Relaxed structures: Fm-3m PaN(100) on Fm-3m TiC(100)

4 cells of PaN(100) on 5 of TiC(100), with [01-1] along [01-3]; the film is strained by −2.0% and −2.0% in the plane and +1.9% along its normal. The learned potential PET-MAD placed the film on the substrate, for up to three pairs of terminations. DFT then relaxed up to 6 Å on each side of the interface, with the rest of the substrate held and the rest of the film rigid, and the same atoms of each slab alone.

The interface (30 C, 20 N, 20 Pa and 30 Ti atoms), relaxed in r2SCAN+rVV10:
100
Lattice="3.0589 6.1178 0 -6.1178 3.0589 0 0 0 38.4" pbc="T T F"
C -0.001 0 7.427
C -3.06 3.059 7.427
C -0.001 3.059 7.427
C -3.06 6.118 7.427
C -0.001 6.118 7.427
Ti -1.531 1.53 7.528
Ti -4.59 4.589 7.528
Ti -1.531 4.589 7.528
Ti 1.528 4.589 7.528
Ti -1.531 7.648 7.528
Ti -0.001 0.002 9.617
C -1.531 1.529 9.601
Ti -3.06 3.061 9.617
Ti -0.001 3.061 9.617
C -4.59 4.588 9.601
C -1.531 4.588 9.601
C 1.528 4.588 9.601
Ti -3.06 6.12 9.617
Ti -0.001 6.12 9.617
C -1.531 7.647 9.601
Ti -1.531 1.532 11.761
C -3.059 3.058 11.754
C 0 3.058 11.754
Ti -4.589 4.591 11.761
Ti -1.531 4.591 11.761
Ti 1.528 4.591 11.761
C -3.059 6.117 11.754
C 0 6.117 11.754
C 3.059 6.117 11.754
Ti -1.53 7.65 11.761
Ti 0 0.007 13.896
C -1.532 1.533 13.935
Ti -3.06 3.06 13.909
Ti -0.001 3.054 13.896
C -4.588 4.587 13.935
C -1.532 4.588 13.935
C 1.529 4.589 13.932
Ti -3.054 6.118 13.896
Ti -0.007 6.119 13.896
C -1.528 7.65 13.935
Ti -1.551 1.535 16.042
Ti -4.569 4.584 16.042
Ti -1.535 4.569 16.041
Ti 1.529 4.589 16.005
Ti -1.526 7.669 16.042
C -0.005 0.009 16.091
C -3.06 3.06 16.133
C 0.004 3.051 16.09
C -3.051 6.123 16.091
C -0.009 6.114 16.09
Ti -0.032 0.029 18.102
Ti 0.03 3.031 18.101
Ti -3.031 6.15 18.102
Ti -0.029 6.087 18.101
Ti -3.06 3.06 18.291
C -1.544 1.509 18.38
C -4.576 4.611 18.38
C -1.509 4.576 18.38
C 1.529 4.589 18.371
C -1.552 7.662 18.38
N -3.059 3.059 20.755
Pa -0.843 3.993 20.833
Pa -3.994 5.277 20.834
Pa 0.932 6.96 20.833
Pa -2.218 8.244 20.834
N -0.001 1.531 21.138
N -1.531 6.118 21.138
N 1.528 4.588 21.273
Pa -3.061 3.06 23.432
N -0.759 3.829 23.415
N -3.829 5.362 23.416
N 0.767 6.875 23.416
N -2.304 8.409 23.416
Pa -0.002 1.531 23.497
Pa 1.527 4.589 23.511
Pa -1.532 6.119 23.497
N -0.004 1.532 25.968
N -3.063 3.061 25.968
Pa -0.768 3.826 25.968
N 1.526 4.59 25.968
Pa -3.827 5.355 25.968
N -1.533 6.12 25.968
Pa 0.761 6.885 25.968
Pa -2.298 8.414 25.968
Pa -0.005 1.532 28.456
Pa -3.064 3.061 28.456
Pa 1.524 4.59 28.456
Pa -1.535 6.12 28.456
N -0.777 3.83 28.553
N -3.836 5.359 28.553
N 0.752 6.888 28.553
N -2.307 8.418 28.553
Pa -0.776 3.83 30.887
Pa -3.835 5.359 30.887
Pa 0.754 6.889 30.887
Pa -2.305 8.418 30.887
N -0.028 1.538 30.955
N -3.086 3.068 30.955
N 1.502 4.597 30.955
N -1.557 6.127 30.955

The strained slab of Fm-3m PaN(100) alone (20 N and 20 Pa atoms), relaxed in r2SCAN+rVV10:
40
Lattice="3.0589 6.1178 0 -6.1178 3.0589 0 0 0 23.04" pbc="T T F"
N -0.005 1.525 6.506
N -3.064 3.054 6.506
N 1.524 4.584 6.506
N -1.535 6.113 6.506
Pa -0.77 3.819 6.588
Pa -3.829 5.348 6.588
Pa 0.76 6.878 6.588
Pa -2.299 8.407 6.588
Pa -0.002 1.523 9.042
Pa -3.061 3.053 9.042
N -0.767 3.817 9.019
Pa 1.527 4.582 9.042
N -3.826 5.347 9.019
Pa -1.532 6.112 9.042
N 0.762 6.876 9.019
N -2.297 8.406 9.019
N -0.001 1.523 11.518
N -3.06 3.052 11.518
Pa -0.766 3.817 11.518
N 1.528 4.582 11.518
Pa -3.825 5.346 11.518
N -1.53 6.111 11.518
Pa 0.764 6.876 11.518
Pa -2.295 8.405 11.518
Pa -0.002 1.523 14.007
Pa -3.061 3.052 14.007
Pa 1.527 4.582 14.007
Pa -1.532 6.111 14.007
N -0.775 3.821 14.104
N -3.834 5.35 14.104
N 0.755 6.88 14.104
N -2.304 8.409 14.104
Pa -0.773 3.821 16.437
Pa -3.832 5.35 16.437
Pa 0.756 6.88 16.437
Pa -2.303 8.409 16.437
N -0.025 1.53 16.506
N -3.084 3.059 16.506
N 1.505 4.589 16.506
N -1.554 6.118 16.506
